Relaxed crystal structures

Ag2ZnSiTe4 (I-4), relaxed in r2SCAN:
{"group": "I-4", "cell": {"a": 6.339, "c": 11.891}, "sites": [["Ag", "2a", 0, 0, 0], ["Ag", "2c", 0, 0.5, 0.25], ["Zn", "2b", 0, 0, 0.5], ["Si", "2d", 0, 0.5, 0.75], ["Te", "8g", 0.2233, 0.2601, 0.6271]]}

Ag2HgSiTe4 (I-4), relaxed in r2SCAN:
{"group": "I-4", "cell": {"a": 6.401, "c": 12.349}, "sites": [["Ag", "2a", 0, 0, 0], ["Ag", "2c", 0, 0.5, 0.25], ["Hg", "2b", 0, 0, 0.5], ["Si", "2d", 0, 0.5, 0.75], ["Te", "8g", 0.2359, 0.2733, 0.6335]]}

Ag2CdSnTe4 (I-4), relaxed in r2SCAN:
{"group": "I-4", "cell": {"a": 6.507, "c": 12.833}, "sites": [["Ag", "2a", 0, 0, 0], ["Ag", "2c", 0, 0.5, 0.25], ["Cd", "2b", 0, 0, 0.5], ["Sn", "2d", 0, 0.5, 0.75], ["Te", "8g", 0.2525, 0.2546, 0.6254]]}

ZnAu2SiTe4 (I-4), relaxed in r2SCAN:
{"group": "I-4", "cell": {"a": 6.202, "c": 12.066}, "sites": [["Au", "2a", 0, 0, 0], ["Au", "2c", 0, 0.5, 0.25], ["Zn", "2b", 0, 0, 0.5], ["Si", "2d", 0, 0.5, 0.75], ["Te", "8g", 0.2324, 0.2578, 0.6271]]}

Cu2HgSiTe4 (I-4), relaxed in r2SCAN:
{"group": "I-4", "cell": {"a": 6.08, "c": 12.144}, "sites": [["Cu", "2a", 0, 0, 0], ["Cu", "2c", 0, 0.5, 0.25], ["Hg", "2b", 0, 0, 0.5], ["Si", "2d", 0, 0.5, 0.75], ["Te", "8g", 0.2657, 0.2712, 0.6321]]}

Ag2ZnSiTe4 (Pmn21), relaxed in r2SCAN:
{"group": "Pmn2_1", "cell": {"a": 8.504, "b": 7.742, "c": 7.26}, "sites": [["Ag", "4b", 0.2552, 0.3239, 0], ["Zn", "2a", 0, 0.853, 0.9785], ["Si", "2a", 0, 0.1639, 0.4834], ["Te", "4b", 0.2431, 0.3312, 0.3789], ["Te", "2a", 0, 0.1626, 0.8327], ["Te", "2a", 0, 0.8656, 0.3474]]}

Ag2ZnSiTe4 (Pc), relaxed in r2SCAN:
{"group": "Pn", "cell": {"a": 8.841, "b": 7.483, "c": 7.228, "beta": 90.14}, "sites": [["Ag", "2a", 0, 0.849, 0.99], ["Ag", "2a", 0.2543, 0.3313, 1.0017], ["Zn", "2a", 0.7453, 0.317, 0.9922], ["Si", "2a", 0.0003, 0.178, 0.49], ["Te", "2a", 0.2364, 0.3413, 0.3833], ["Te", "2a", 0.7637, 0.3215, 0.3608], ["Te", "2a", 0.9943, 0.1915, 0.8412], ["Te", "2a", 0.0048, 0.8578, 0.3762]]}

Cu2CdSiTe4 (I-4), relaxed in r2SCAN:
{"group": "I-4", "cell": {"a": 6.081, "c": 12.138}, "sites": [["Cu", "2a", 0, 0, 0], ["Cu", "2c", 0, 0.5, 0.25], ["Cd", "2b", 0, 0, 0.5], ["Si", "2d", 0, 0.5, 0.75], ["Te", "8g", 0.2642, 0.2707, 0.6318]]}

Ag2HgSiTe4 (Pc), relaxed in r2SCAN:
{"group": "Pn", "cell": {"a": 8.901, "b": 7.698, "c": 7.373, "beta": 90.3}, "sites": [["Ag", "2a", 0, 0.8515, 0.99], ["Ag", "2a", 0.2561, 0.3234, 1.0127], ["Hg", "2a", 0.74, 0.3131, 1.0066], ["Si", "2a", -0.0007, 0.1782, 0.4966], ["Te", "2a", 0.2353, 0.3292, 0.3863], ["Te", "2a", 0.7625, 0.332, 0.3906], ["Te", "2a", 0.0046, 0.1827, 0.8401], ["Te", "2a", 0.9908, 0.8723, 0.3712]]}

Ag2ZnGeSe4 (I-4), relaxed in r2SCAN:
{"group": "I-4", "cell": {"a": 6.005, "c": 11.008}, "sites": [["Ag", "2a", 0, 0, 0], ["Ag", "2c", 0, 0.5, 0.25], ["Zn", "2b", 0, 0, 0.5], ["Ge", "2d", 0, 0.5, 0.75], ["Se", "8g", 0.2174, 0.2576, 0.626]]}
